Relaxed point defects in GeSi4Cl2 (P-3m1)

Each is one defect in a periodic cell, named by the atoms that it adds and removes. Nearby atoms may have rearranged, and its site needn't be the most stable one. Unless it was free, the lattice is the bulk crystal's, which may come from another functional.

One Ge vacancy (Cl28Ge13Si56, charge -2), loosely relaxed in r2SCAN+rVV10:
97
Lattice="-7.7467 -6.7088 0 -9.6833 3.3544 0 1.9367 3.3544 -24.9641" pbc="T T T"
Ge -4.847 -1.675 -24.957
Ge -9.502 -1.14 -24.559
Ge -4.012 2.269 -24.578
Ge -11.934 2.218 -24.491
Ge -7.748 2.151 -24.539
Ge 0.069 2.204 -24.539
Ge -5.783 5.936 -24.547
Si -5.665 -1.187 -22.359
Si -9.599 -1.154 -22.15
Si -3.859 2.22 -22.17
Si -13.494 -1.117 -22.122
Si -11.62 2.212 -22.095
Si -7.691 2.189 -22.135
Si 0.06 2.209 -22.135
Si -7.604 -2.228 -21.466
Si -5.751 1.014 -21.45
Si -9.646 1.098 -21.409
Si -1.906 1.119 -21.411
Si -7.672 4.443 -21.4
Si -3.815 4.456 -21.403
Si -13.544 1.101 -21.286
Cl -7.613 -2.228 -19.376
Cl -5.77 1.031 -19.361
Cl -11.532 -2.259 -19.319
Cl -9.696 1.097 -19.326
Cl -1.948 1.171 -19.328
Cl -7.717 4.421 -19.315
Cl -13.526 1.104 -19.207
Cl -13.561 -1.133 -16.47
Cl -9.687 -1.127 -16.474
Cl -5.819 -1.126 -16.47
Cl -11.624 2.234 -16.47
Cl -7.753 2.222 -16.474
Cl -3.886 2.221 -16.472
Cl -0.003 2.23 -16.474
Si -13.562 -1.109 -14.413
Si -9.688 -1.108 -14.416
Si -5.815 -1.108 -14.413
Si -11.625 2.247 -14.413
Si -7.75 2.245 -14.416
Si -3.879 2.244 -14.414
Si -0.004 2.247 -14.416
Si -9.69 -3.353 -13.659
Si -5.816 -3.351 -13.657
Si -11.625 0.002 -13.658
Si -7.753 0.002 -13.656
Si -3.88 0.001 -13.654
Si -9.688 3.356 -13.66
Si -5.815 3.356 -13.658
Si -9.68 -3.357 -11.31
Si -5.806 -3.357 -11.309
Si -11.615 -0.002 -11.309
Si -7.742 -0.001 -11.308
Si -3.869 -0.003 -11.306
Si -9.678 3.351 -11.312
Si -5.804 3.352 -11.31
Si -15.49 -2.247 -10.555
Si -11.617 -2.246 -10.551
Si -7.745 -2.246 -10.554
Si -3.87 -2.248 -10.55
Si -9.68 1.109 -10.551
Si -1.932 1.107 -10.553
Si -5.807 1.109 -10.55
Cl -15.488 -2.226 -8.498
Cl -11.617 -2.226 -8.493
Cl -7.744 -2.224 -8.497
Cl -3.871 -2.235 -8.492
Cl -9.672 1.131 -8.493
Cl -5.805 1.13 -8.492
Cl -1.931 1.124 -8.496
Cl -7.776 -4.464 -5.755
Cl -5.841 -1.067 -5.65
Cl -11.609 -4.453 -5.639
Cl -1.928 -1.17 -5.638
Cl -13.686 -1.13 -5.591
Cl -9.77 -1.1 -5.644
Cl -7.786 2.321 -5.608
Si -7.756 -4.458 -3.676
Si -11.657 -4.455 -3.555
Si -9.742 -1.105 -3.56
Si -5.882 -1.09 -3.565
Si -1.966 -1.121 -3.555
Si -13.7 -1.13 -3.5
Si -7.802 2.339 -3.518
Si -9.682 -5.569 -2.87
Si -11.706 -2.203 -2.814
Si -7.808 -2.239 -2.844
Si -3.932 -2.213 -2.832
Si -9.695 1.133 -2.797
Si -5.865 1.164 -2.828
Si -15.636 -2.172 -2.603
Ge -9.373 -5.57 -0.474
Ge -7.774 -2.58 -0.42
Ge -11.8 -2.209 -0.405
Ge -3.941 -2.202 -0.429
Ge -9.546 1.086 -0.389
Ge -5.807 1.205 -0.423

One Ge vacancy (Cl28Ge13Si56, charge -1, atomic moments summing to 0.6 μB), loosely relaxed in r2SCAN+rVV10:
97
Lattice="-7.7467 -6.7088 0 -9.6833 3.3544 0 1.9367 3.3544 -24.9641" pbc="T T T"
Ge -4.847 -1.676 -24.959
Ge -3.994 2.277 -24.575
Ge -9.525 -1.136 -24.541
Ge -7.73 2.135 -24.539
Ge -11.873 2.22 -24.484
Ge 0.068 2.202 -24.527
Ge -5.81 5.923 -24.5
Si -5.629 -1.228 -22.372
Si -3.834 2.217 -22.176
Si -9.586 -1.159 -22.139
Si -13.482 -1.129 -22.096
Si -11.59 2.204 -22.09
Si -7.679 2.18 -22.141
Si 0.072 2.195 -22.13
Si -7.592 -2.246 -21.478
Si -5.731 1.008 -21.496
Si -9.624 1.088 -21.396
Si -1.892 1.11 -21.406
Si -7.664 4.43 -21.391
Si -3.797 4.446 -21.393
Si -13.507 1.089 -21.275
Cl -7.575 -2.227 -19.398
Cl -5.753 0.952 -19.417
Cl -11.527 -2.272 -19.317
Cl -9.674 1.094 -19.322
Cl -1.946 1.165 -19.332
Cl -7.714 4.395 -19.315
Cl -13.513 1.101 -19.208
Cl -13.557 -1.13 -16.475
Cl -9.684 -1.125 -16.479
Cl -5.816 -1.124 -16.475
Cl -11.621 2.236 -16.474
Cl -7.747 2.224 -16.478
Cl -3.884 2.222 -16.477
Cl 0.001 2.232 -16.478
Si -13.559 -1.107 -14.418
Si -9.685 -1.107 -14.421
Si -5.812 -1.106 -14.418
Si -11.622 2.249 -14.417
Si -7.747 2.246 -14.421
Si -3.877 2.245 -14.42
Si -0.001 2.248 -14.42
Si -9.69 -3.353 -13.662
Si -5.815 -3.35 -13.658
Si -11.625 0.003 -13.659
Si -7.752 0.002 -13.658
Si -3.879 0.001 -13.655
Si -9.687 3.356 -13.662
Si -5.814 3.357 -13.659
Si -9.681 -3.358 -11.31
Si -5.808 -3.358 -11.308
Si -11.616 -0.002 -11.307
Si -7.744 -0.002 -11.307
Si -3.87 -0.003 -11.304
Si -9.68 3.352 -11.311
Si -5.806 3.351 -11.308
Si -15.494 -2.249 -10.549
Si -11.62 -2.247 -10.548
Si -7.748 -2.247 -10.549
Si -3.874 -2.25 -10.547
Si -9.683 1.108 -10.546
Si -5.811 1.107 -10.544
Si -1.936 1.106 -10.548
Cl -15.493 -2.229 -8.493
Cl -11.622 -2.229 -8.49
Cl -7.748 -2.226 -8.493
Cl -3.875 -2.237 -8.489
Cl -9.676 1.13 -8.489
Cl -5.811 1.129 -8.487
Cl -1.936 1.121 -8.491
Cl -7.788 -4.461 -5.755
Cl -11.628 -4.451 -5.643
Cl -1.929 -1.167 -5.635
Cl -13.725 -1.129 -5.568
Cl -9.776 -1.085 -5.646
Cl -5.844 -1.041 -5.648
Cl -7.804 2.4 -5.55
Si -7.792 -4.447 -3.687
Si -11.677 -4.445 -3.568
Si -9.76 -1.093 -3.57
Si -5.892 -1.076 -3.572
Si -1.98 -1.111 -3.561
Si -13.71 -1.111 -3.488
Si -7.823 2.346 -3.47
Si -9.711 -5.561 -2.875
Si -7.821 -2.228 -2.869
Si -11.717 -2.198 -2.824
Si -3.944 -2.196 -2.837
Si -9.721 1.138 -2.791
Si -5.875 1.174 -2.821
Si -15.67 -2.129 -2.591
Ge -9.432 -5.574 -0.481
Ge -7.746 -2.568 -0.465
Ge -11.775 -2.216 -0.42
Ge -3.941 -2.202 -0.441
Ge -9.563 1.076 -0.391
Ge -5.822 1.221 -0.422

One Si vacancy (Cl28Ge14Si55, charge -2), loosely relaxed in r2SCAN+rVV10:
97
Lattice="-7.7467 -6.7088 0 -9.6833 3.3544 0 1.9367 3.3544 -24.9641" pbc="T T T"
Ge -9.648 -1.147 -24.506
Ge -11.67 2.235 -24.499
Ge -7.768 2.225 -24.509
Ge -3.908 2.195 -24.497
Ge 0.024 2.261 -24.508
Ge -5.793 5.594 -24.5
Ge -5.892 -1.172 -24.179
Si -9.37 -1.17 -22.111
Si -13.464 -1.113 -22.093
Si -3.955 2.121 -22.091
Si -7.825 2.205 -22.105
Si -11.791 2.28 -22.103
Si 0.171 2.497 -22.111
Si -6.719 -1.639 -21.612
Si -4.217 -2.211 -21.362
Si -5.998 0.841 -21.351
Si -9.822 1.08 -21.43
Si -1.854 1.223 -21.415
Si -3.72 4.417 -21.402
Si -7.701 4.46 -21.417
Cl -7.28 -1.952 -19.536
Cl -11.527 -2.266 -19.32
Cl -13.505 1.079 -19.297
Cl -9.773 1.1 -19.342
Cl -5.85 1.229 -19.29
Cl -1.863 1.18 -19.328
Cl -7.73 4.454 -19.329
Cl -13.561 -1.13 -16.481
Cl -9.678 -1.127 -16.485
Cl -5.816 -1.127 -16.478
Cl -11.625 2.235 -16.48
Cl -7.76 2.226 -16.478
Cl -3.876 2.225 -16.478
Cl 0.003 2.234 -16.484
Si -13.559 -1.109 -14.426
Si -9.684 -1.108 -14.429
Si -5.811 -1.107 -14.426
Si -11.623 2.248 -14.425
Si -7.75 2.245 -14.424
Si -3.876 2.245 -14.422
Si 0 2.249 -14.429
Si -9.685 -3.351 -13.675
Si -5.811 -3.35 -13.671
Si -11.622 0.003 -13.677
Si -7.748 0.001 -13.671
Si -3.876 0.002 -13.669
Si -9.687 3.359 -13.674
Si -5.813 3.357 -13.672
Si -9.677 -3.356 -11.329
Si -5.804 -3.357 -11.326
Si -11.613 -0.002 -11.33
Si -7.74 -0.001 -11.326
Si -3.867 -0.002 -11.324
Si -9.677 3.352 -11.328
Si -5.803 3.352 -11.326
Si -15.487 -2.246 -10.575
Si -11.613 -2.245 -10.576
Si -7.741 -2.245 -10.575
Si -3.867 -2.247 -10.574
Si -9.677 1.109 -10.574
Si -5.803 1.109 -10.572
Si -1.929 1.11 -10.574
Cl -15.486 -2.229 -8.515
Cl -11.61 -2.225 -8.515
Cl -7.738 -2.227 -8.514
Cl -3.865 -2.232 -8.513
Cl -9.674 1.127 -8.514
Cl -5.799 1.126 -8.511
Cl -1.926 1.13 -8.514
Cl -7.723 -4.458 -5.708
Cl -1.95 -1.155 -5.676
Cl -9.683 -1.142 -5.65
Cl -3.906 2.241 -5.673
Cl -7.738 2.253 -5.65
Cl -13.596 -1.117 -5.64
Cl -5.836 -1.131 -5.639
Si -11.636 -4.481 -3.593
Si -7.754 -4.478 -3.632
Si -13.587 -1.125 -3.559
Si -9.694 -1.138 -3.569
Si -5.832 -1.135 -3.557
Si -1.946 -1.134 -3.596
Si -7.756 2.235 -3.57
Si -1.934 1.121 -2.885
Si -7.764 -2.262 -2.801
Si -15.53 -2.231 -2.8
Si -11.641 -2.238 -2.829
Si -3.879 -2.231 -2.816
Si -9.686 1.113 -2.838
Si -5.816 1.115 -2.821
Ge -9.629 -5.565 -0.493
Ge -7.779 -2.336 -0.375
Ge -15.594 -2.199 -0.375
Ge -11.654 -2.244 -0.422
Ge -3.859 -2.22 -0.406
Ge -9.666 1.119 -0.432
Ge -5.798 1.1 -0.411

One Si vacancy (Cl28Ge14Si55, charge -1, atomic moments summing to 0.5 μB), loosely relaxed in r2SCAN+rVV10:
97
Lattice="-7.7467 -6.7088 0 -9.6833 3.3544 0 1.9367 3.3544 -24.9641" pbc="T T T"
Ge -9.782 -1.177 -24.486
Ge -11.696 2.191 -24.49
Ge -7.825 2.204 -24.484
Ge -3.936 2.175 -24.515
Ge -0.091 2.167 -24.477
Ge -5.875 5.537 -24.476
Ge -5.964 -1.209 -24.261
Si -9.542 -1.278 -22.122
Si -11.582 2.237 -22.096
Si -3.856 2.216 -22.125
Si -7.792 2.256 -22.078
Si -0.065 2.479 -22.109
Si -5.82 5.555 -22.071
Si -5.797 -1.121 -21.753
Si -9.661 0.995 -21.413
Si -1.881 1.15 -21.408
Si -3.811 4.463 -21.406
Si -7.852 4.555 -21.394
Si -13.475 1.092 -21.309
Si -5.809 1.202 -21.324
Cl -6.946 -1.761 -20.113
Cl -11.55 -2.257 -19.329
Cl -9.64 1.025 -19.332
Cl -1.936 1.12 -19.326
Cl -5.76 1.413 -19.259
Cl -7.851 4.534 -19.314
Cl -13.286 1.008 -19.243
Cl -13.549 -1.143 -16.496
Cl -9.68 -1.123 -16.501
Cl -5.802 -1.118 -16.519
Cl -11.596 2.234 -16.496
Cl -7.746 2.235 -16.494
Cl -3.855 2.238 -16.483
Cl -0.003 2.227 -16.501
Si -5.799 -1.104 -14.461
Si -13.546 -1.107 -14.442
Si -9.673 -1.105 -14.444
Si -11.605 2.25 -14.441
Si -7.738 2.25 -14.44
Si -3.862 2.25 -14.428
Si 0.011 2.25 -14.445
Si -9.673 -3.348 -13.676
Si -5.802 -3.347 -13.688
Si -11.613 0.005 -13.681
Si -7.738 0.003 -13.687
Si -3.867 0 -13.685
Si -9.675 3.361 -13.674
Si -5.805 3.359 -13.675
Si -9.671 -3.354 -11.325
Si -5.796 -3.353 -11.334
Si -11.605 -0.002 -11.328
Si -7.731 -0.002 -11.333
Si -3.861 -0.001 -11.331
Si -9.67 3.353 -11.324
Si -5.794 3.353 -11.324
Si -15.482 -2.244 -10.572
Si -11.609 -2.245 -10.562
Si -7.736 -2.246 -10.571
Si -3.862 -2.247 -10.571
Si -9.671 1.106 -10.569
Si -5.8 1.107 -10.567
Si -1.928 1.109 -10.569
Cl -15.486 -2.221 -8.513
Cl -11.611 -2.224 -8.503
Cl -7.734 -2.23 -8.512
Cl -3.868 -2.235 -8.512
Cl -9.666 1.115 -8.51
Cl -5.802 1.12 -8.508
Cl -1.93 1.123 -8.51
Cl -7.784 -4.488 -5.629
Cl -13.659 -1.19 -5.624
Cl -9.705 -1.152 -5.617
Cl -5.936 -1.173 -5.626
Cl -1.986 -1.136 -5.645
Cl -3.91 2.199 -5.64
Cl -7.825 2.278 -5.63
Si -11.678 -4.507 -3.567
Si -7.81 -4.506 -3.559
Si -5.894 -1.163 -3.552
Si -1.995 -1.146 -3.572
Si -7.819 2.223 -3.558
Si -13.641 -1.162 -3.549
Si -9.741 -1.158 -3.543
Si -11.686 -2.26 -2.821
Si -7.817 -2.285 -2.755
Si -3.933 -2.263 -2.845
Si -9.741 1.094 -2.818
Si -5.878 1.095 -2.845
Si -1.989 1.097 -2.804
Si -15.579 -2.253 -2.743
Ge -9.77 -5.64 -0.4
Ge -11.692 -2.28 -0.416
Ge -3.933 -2.28 -0.444
Ge -9.753 1.101 -0.411
Ge -5.891 1.075 -0.441
Ge -7.828 -2.327 -0.328
Ge -15.617 -2.249 -0.314

One Si vacancy (Cl28Ge14Si55, charge +1, atomic moments summing to 0.5 μB), loosely relaxed in r2SCAN+rVV10:
97
Lattice="-7.7467 -6.7088 0 -9.6833 3.3544 0 1.9367 3.3544 -24.9641" pbc="T T T"
Ge -9.682 -1.124 -24.528
Ge -5.808 -1.122 -24.529
Ge -11.619 2.232 -24.527
Ge -7.748 2.23 -24.528
Ge -3.873 2.229 -24.529
Ge 0.001 2.229 -24.529
Ge -5.812 5.586 -24.527
Si -13.554 -1.122 -22.12
Si -9.68 -1.125 -22.121
Si -5.808 -1.122 -22.124
Si -11.619 2.232 -22.12
Si -7.744 2.23 -22.12
Si -3.871 2.231 -22.121
Si 0.002 2.233 -22.122
Si -7.74 -2.233 -21.367
Si -13.554 1.122 -21.369
Si -9.68 1.119 -21.371
Si -5.805 1.119 -21.368
Si -1.932 1.121 -21.371
Si -7.743 4.474 -21.373
Si -3.868 4.474 -21.369
Cl -11.616 -2.243 -19.306
Cl -7.733 -2.235 -19.304
Cl -13.563 1.121 -19.305
Cl -9.689 1.112 -19.308
Cl -5.809 1.105 -19.305
Cl -1.931 1.117 -19.307
Cl -7.746 4.469 -19.309
Cl -13.569 -1.096 -16.541
Cl -9.645 -1.132 -16.525
Cl -7.752 2.209 -16.537
Cl -3.855 2.186 -16.526
Cl 0.01 2.235 -16.534
Cl -11.673 2.25 -16.533
Si -13.542 -1.096 -14.494
Si -9.719 -1.11 -14.475
Si -11.61 2.228 -14.489
Si -7.709 2.244 -14.489
Si -0.05 2.203 -14.487
Si -3.855 2.282 -14.482
Cl -6.185 -1.217 -14.449
Si -9.681 -3.336 -13.687
Si -11.632 0.008 -13.7
Si -9.686 3.324 -13.696
Si -5.805 3.374 -13.703
Si -5.845 -3.549 -13.634
Si -7.869 0.058 -13.649
Si -3.547 0.2 -13.541
Si -5.802 3.358 -11.352
Si -9.688 -3.368 -11.34
Si -5.809 -3.363 -11.312
Si -11.618 -0.002 -11.349
Si -7.741 0.004 -11.314
Si -3.848 0.011 -11.265
Si -9.693 3.351 -11.346
Si -15.496 -2.268 -10.578
Si -7.762 -2.251 -10.578
Si -11.618 -2.243 -10.584
Si -3.865 -2.25 -10.574
Si -9.693 1.113 -10.575
Si -5.804 1.122 -10.57
Si -1.918 1.115 -10.518
Cl -15.484 -2.265 -8.524
Cl -11.622 -2.232 -8.531
Cl -7.731 -2.217 -8.525
Cl -3.861 -2.25 -8.519
Cl -9.698 1.123 -8.522
Cl -5.806 1.156 -8.516
Cl -1.833 1.182 -8.466
Cl -7.736 -4.471 -5.683
Cl -13.555 -1.121 -5.688
Cl -9.681 -1.12 -5.689
Cl -5.81 -1.112 -5.689
Cl -1.939 -1.115 -5.688
Cl -7.749 2.235 -5.688
Cl -3.873 2.242 -5.686
Si -11.622 -4.478 -3.625
Si -7.748 -4.477 -3.621
Si -13.559 -1.124 -3.626
Si -9.686 -1.124 -3.627
Si -5.813 -1.122 -3.627
Si -1.94 -1.123 -3.627
Si -7.749 2.23 -3.626
Si -15.493 -2.236 -2.871
Si -11.62 -2.235 -2.872
Si -7.747 -2.233 -2.873
Si -3.875 -2.235 -2.874
Si -9.684 1.119 -2.874
Si -5.811 1.12 -2.872
Si -1.937 1.119 -2.871
Ge -9.679 -5.59 -0.463
Ge -15.49 -2.234 -0.464
Ge -11.619 -2.236 -0.465
Ge -7.746 -2.234 -0.466
Ge -3.871 -2.236 -0.466
Ge -9.682 1.118 -0.467
Ge -5.809 1.12 -0.464

One Cl vacancy (Cl27Ge14Si56, charge +1), relaxed in r2SCAN+rVV10:
97
Lattice="-7.7467 -6.7088 0 -9.6833 3.3544 0 1.9367 3.3544 -24.9641" pbc="T T T"
Ge -9.683 -1.123 -24.511
Ge -5.81 -1.121 -24.51
Ge -11.621 2.234 -24.508
Ge -7.747 2.233 -24.511
Ge -3.873 2.232 -24.512
Ge -0.001 2.231 -24.511
Ge -5.813 5.588 -24.511
Si -13.559 -1.125 -22.104
Si -9.685 -1.126 -22.105
Si -5.812 -1.125 -22.105
Si -11.622 2.23 -22.103
Si -7.748 2.229 -22.105
Si -3.875 2.23 -22.105
Si -0.002 2.229 -22.105
Si -7.746 -2.237 -21.352
Si -13.557 1.118 -21.351
Si -9.684 1.117 -21.352
Si -5.81 1.117 -21.353
Si -1.937 1.118 -21.353
Si -7.747 4.471 -21.353
Si -3.873 4.471 -21.352
Cl -11.622 -2.245 -19.29
Cl -7.744 -2.24 -19.29
Cl -13.561 1.114 -19.289
Cl -9.688 1.111 -19.291
Cl -5.813 1.108 -19.291
Cl -1.937 1.115 -19.291
Cl -7.749 4.466 -19.292
Cl -13.568 -1.101 -16.489
Cl -9.666 -1.128 -16.489
Cl -11.642 2.226 -16.493
Cl -7.735 2.21 -16.493
Cl -3.885 2.205 -16.489
Cl 0.007 2.251 -16.495
Si -13.544 -1.107 -14.435
Si -9.692 -1.12 -14.435
Si -11.608 2.23 -14.439
Si -0.019 2.243 -14.441
Si -7.738 2.265 -14.44
Si -3.879 2.257 -14.435
Si -5.811 -1.108 -14.07
Si -9.689 -3.354 -13.664
Si -5.819 -3.399 -13.666
Si -11.622 -0.002 -13.664
Si -7.791 0.027 -13.666
Si -3.833 0.022 -13.661
Si -9.687 3.355 -13.679
Si -5.809 3.361 -13.666
Si -9.679 -3.362 -11.313
Si -5.806 -3.375 -11.304
Si -11.612 -0.007 -11.312
Si -7.751 0.004 -11.304
Si -3.853 0.001 -11.299
Si -9.675 3.348 -11.322
Si -5.801 3.349 -11.313
Si -11.616 -2.251 -10.555
Si -3.87 -2.253 -10.561
Si -7.746 -2.25 -10.564
Si -5.805 1.106 -10.559
Si -15.489 -2.268 -10.541
Si -9.692 1.113 -10.538
Si -1.917 1.11 -10.537
Cl -15.494 -2.255 -8.487
Cl -11.612 -2.234 -8.5
Cl -7.742 -2.228 -8.508
Cl -3.871 -2.239 -8.506
Cl -9.693 1.136 -8.483
Cl -5.801 1.121 -8.503
Cl -1.904 1.128 -8.483
Cl -7.742 -4.47 -5.672
Cl -13.553 -1.114 -5.673
Cl -9.682 -1.113 -5.673
Cl -5.809 -1.11 -5.674
Cl -1.94 -1.112 -5.674
Cl -7.744 2.239 -5.673
Cl -3.872 2.244 -5.673
Si -11.62 -4.472 -3.613
Si -7.747 -4.473 -3.612
Si -13.557 -1.119 -3.613
Si -9.684 -1.119 -3.613
Si -5.811 -1.118 -3.613
Si -1.938 -1.119 -3.614
Si -7.746 2.236 -3.612
Si -15.492 -2.231 -2.86
Si -11.619 -2.23 -2.859
Si -7.746 -2.23 -2.861
Si -3.873 -2.231 -2.861
Si -9.682 1.124 -2.862
Si -5.808 1.124 -2.86
Si -1.936 1.123 -2.861
Ge -9.681 -5.59 -0.454
Ge -15.493 -2.232 -0.454
Ge -11.621 -2.234 -0.452
Ge -7.747 -2.234 -0.455
Ge -3.873 -2.235 -0.456
Ge -9.684 1.119 -0.457
Ge -5.811 1.121 -0.454

One Cl vacancy (Cl27Ge14Si56, charge -1), relaxed in r2SCAN+rVV10:
97
Lattice="-7.7467 -6.7088 0 -9.6833 3.3544 0 1.9367 3.3544 -24.9641" pbc="T T T"
Ge -9.679 -1.125 -24.521
Ge -5.799 -1.135 -24.481
Ge -11.635 2.221 -24.476
Ge -7.747 2.233 -24.523
Ge -3.873 2.235 -24.523
Ge -0.004 2.223 -24.52
Ge -5.814 5.603 -24.487
Si -5.698 -1.196 -22.062
Si -9.668 -1.123 -22.109
Si -13.55 -0.999 -22.065
Si -11.743 2.161 -22.058
Si -7.748 2.228 -22.112
Si -3.886 2.235 -22.111
Si -0.006 2.213 -22.108
Si -7.712 -2.233 -21.383
Si -9.716 1.141 -21.389
Si -5.812 1.078 -21.389
Si -1.947 1.086 -21.386
Si -7.709 4.489 -21.388
Si -3.89 4.497 -21.389
Si -13.555 1.119 -20.956
Cl -7.741 -2.254 -19.304
Cl -11.617 -2.232 -19.31
Cl -9.689 1.11 -19.31
Cl -5.812 1.107 -19.31
Cl -1.951 1.117 -19.307
Cl -7.746 4.474 -19.309
Cl -13.559 -1.112 -16.49
Cl -9.684 -1.124 -16.484
Cl -5.801 -1.122 -16.49
Cl -11.62 2.233 -16.486
Cl -7.748 2.233 -16.483
Cl -3.875 2.236 -16.482
Cl 0 2.23 -16.482
Si -13.556 -1.103 -14.434
Si -9.682 -1.106 -14.429
Si -5.806 -1.106 -14.435
Si -11.619 2.249 -14.431
Si -7.744 2.249 -14.428
Si -3.872 2.25 -14.426
Si 0.002 2.249 -14.427
Si -9.685 -3.351 -13.667
Si -5.811 -3.349 -13.669
Si -11.623 0.004 -13.67
Si -7.747 0.002 -13.672
Si -3.875 0.003 -13.669
Si -9.685 3.358 -13.669
Si -5.811 3.361 -13.67
Si -9.678 -3.356 -11.317
Si -5.804 -3.355 -11.318
Si -11.613 0 -11.32
Si -7.74 0 -11.321
Si -3.866 0 -11.318
Si -9.677 3.353 -11.319
Si -5.803 3.355 -11.319
Si -15.491 -2.246 -10.559
Si -11.617 -2.245 -10.559
Si -7.745 -2.245 -10.559
Si -3.87 -2.246 -10.559
Si -9.68 1.108 -10.558
Si -5.807 1.109 -10.559
Si -1.933 1.108 -10.557
Cl -15.49 -2.226 -8.501
Cl -11.615 -2.228 -8.501
Cl -7.741 -2.228 -8.501
Cl -3.869 -2.232 -8.501
Cl -9.677 1.123 -8.5
Cl -5.805 1.125 -8.501
Cl -1.932 1.125 -8.498
Cl -7.748 -4.467 -5.681
Cl -13.546 -1.109 -5.683
Cl -9.675 -1.111 -5.668
Cl -5.81 -1.096 -5.669
Cl -1.938 -1.114 -5.677
Cl -7.745 2.238 -5.681
Cl -3.867 2.248 -5.673
Si -11.621 -4.471 -3.599
Si -7.747 -4.473 -3.608
Si -13.558 -1.118 -3.61
Si -9.685 -1.118 -3.595
Si -5.812 -1.117 -3.595
Si -1.938 -1.118 -3.603
Si -7.747 2.237 -3.608
Si -15.491 -2.227 -2.861
Si -3.871 -2.23 -2.851
Si -9.68 1.13 -2.85
Si -11.622 -2.226 -2.846
Si -7.744 -2.231 -2.846
Si -5.809 1.131 -2.847
Si -1.933 1.127 -2.85
Ge -15.489 -2.225 -0.458
Ge -9.667 -5.583 -0.438
Ge -11.628 -2.22 -0.434
Ge -7.741 -2.244 -0.435
Ge -3.87 -2.247 -0.439
Ge -9.667 1.136 -0.442
Ge -5.817 1.139 -0.437

One interstitial Ge atom (Cl28Ge15Si56, charge -2), loosely relaxed in r2SCAN+rVV10:
99
Lattice="-7.7467 -6.7088 0 -9.6833 3.3544 0 1.9367 3.3544 -24.9641" pbc="T T T"
Ge -5.803 -1.19 -24.61
Ge -9.678 -1.121 -24.596
Ge -7.764 2.188 -24.607
Ge -3.842 2.162 -24.596
Ge -0.049 2.175 -24.589
Ge -5.82 5.579 -24.582
Ge -11.626 2.235 -24.147
Si -9.704 -1.224 -22.194
Si -5.859 -1.2 -22.217
Si -3.859 2.102 -22.195
Si -0.056 2.098 -22.181
Si -7.743 2.154 -22.212
Si -5.841 5.505 -22.18
Si -7.781 -2.359 -21.462
Si -5.811 1.031 -21.469
Si -7.784 4.378 -21.455
Si -3.908 4.359 -21.491
Si -13.675 0.996 -21.373
Si -9.6 0.978 -21.366
Si -1.968 1.027 -21.257
Si -11.629 2.016 -20.994
Cl -7.831 -2.322 -19.394
Cl -5.66 1.02 -19.399
Cl -7.829 4.303 -19.383
Cl -3.951 4.349 -19.404
Cl -4.563 -2.536 -19.304
Cl -9.004 0.841 -19.3
Cl -1.966 1.559 -19.24
Ge -11.622 0.798 -18.819
Cl -13.596 -1.091 -16.481
Cl -9.669 -1.106 -16.481
Cl -5.826 -1.069 -16.473
Cl -7.752 2.281 -16.466
Cl -3.919 2.3 -16.469
Cl 0.03 2.294 -16.473
Cl -11.646 2.515 -16.46
Si -13.562 -1.052 -14.405
Si -9.679 -1.061 -14.403
Si -5.812 -1.049 -14.398
Si -11.619 2.343 -14.35
Si -7.745 2.305 -14.393
Si -3.881 2.307 -14.399
Si 0.009 2.309 -14.403
Si -9.677 -3.298 -13.673
Si -5.802 -3.287 -13.661
Si -11.613 0.074 -13.705
Si -7.741 0.062 -13.667
Si -5.806 3.422 -13.658
Si -3.881 0.07 -13.65
Si -9.664 3.43 -13.645
Si -11.596 0.074 -11.359
Si -9.657 -3.294 -11.332
Si -5.785 -3.29 -11.321
Si -7.725 0.068 -11.326
Si -3.86 0.072 -11.315
Si -9.654 3.424 -11.309
Si -5.791 3.426 -11.318
Si -15.463 -2.172 -10.573
Si -11.587 -2.171 -10.607
Si -7.718 -2.176 -10.593
Si -3.842 -2.175 -10.601
Si -9.659 1.179 -10.597
Si -5.79 1.19 -10.576
Si -1.91 1.179 -10.585
Cl -15.448 -2.151 -8.503
Cl -7.716 -2.16 -8.523
Cl -3.822 -2.166 -8.531
Cl -11.58 -2.132 -8.537
Cl -9.664 1.183 -8.527
Cl -5.794 1.199 -8.506
Cl -1.911 1.207 -8.515
Cl -7.701 -4.497 -5.689
Cl -13.554 -1.144 -5.747
Cl -9.709 -1.13 -5.689
Cl -5.824 -1.102 -5.716
Cl -1.927 -1.123 -5.727
Cl -7.735 2.263 -5.685
Cl -3.882 2.262 -5.692
Si -13.562 -1.131 -3.683
Si -1.944 -1.135 -3.658
Si -11.628 -4.472 -3.623
Si -7.734 -4.492 -3.62
Si -9.699 -1.132 -3.619
Si -5.813 -1.131 -3.647
Si -7.742 2.233 -3.616
Si -3.875 -2.254 -2.914
Si -15.467 -2.232 -2.853
Si -11.645 -2.228 -2.861
Si -7.748 -2.242 -2.898
Si -9.685 1.12 -2.892
Si -5.808 1.106 -2.879
Si -1.94 1.108 -2.908
Ge -9.692 -5.629 -0.508
Ge -3.87 -2.384 -0.504
Ge -7.749 -2.27 -0.495
Ge -9.687 1.109 -0.487
Ge -5.804 1.082 -0.468
Ge -15.377 -2.196 -0.429
Ge -11.732 -2.187 -0.44
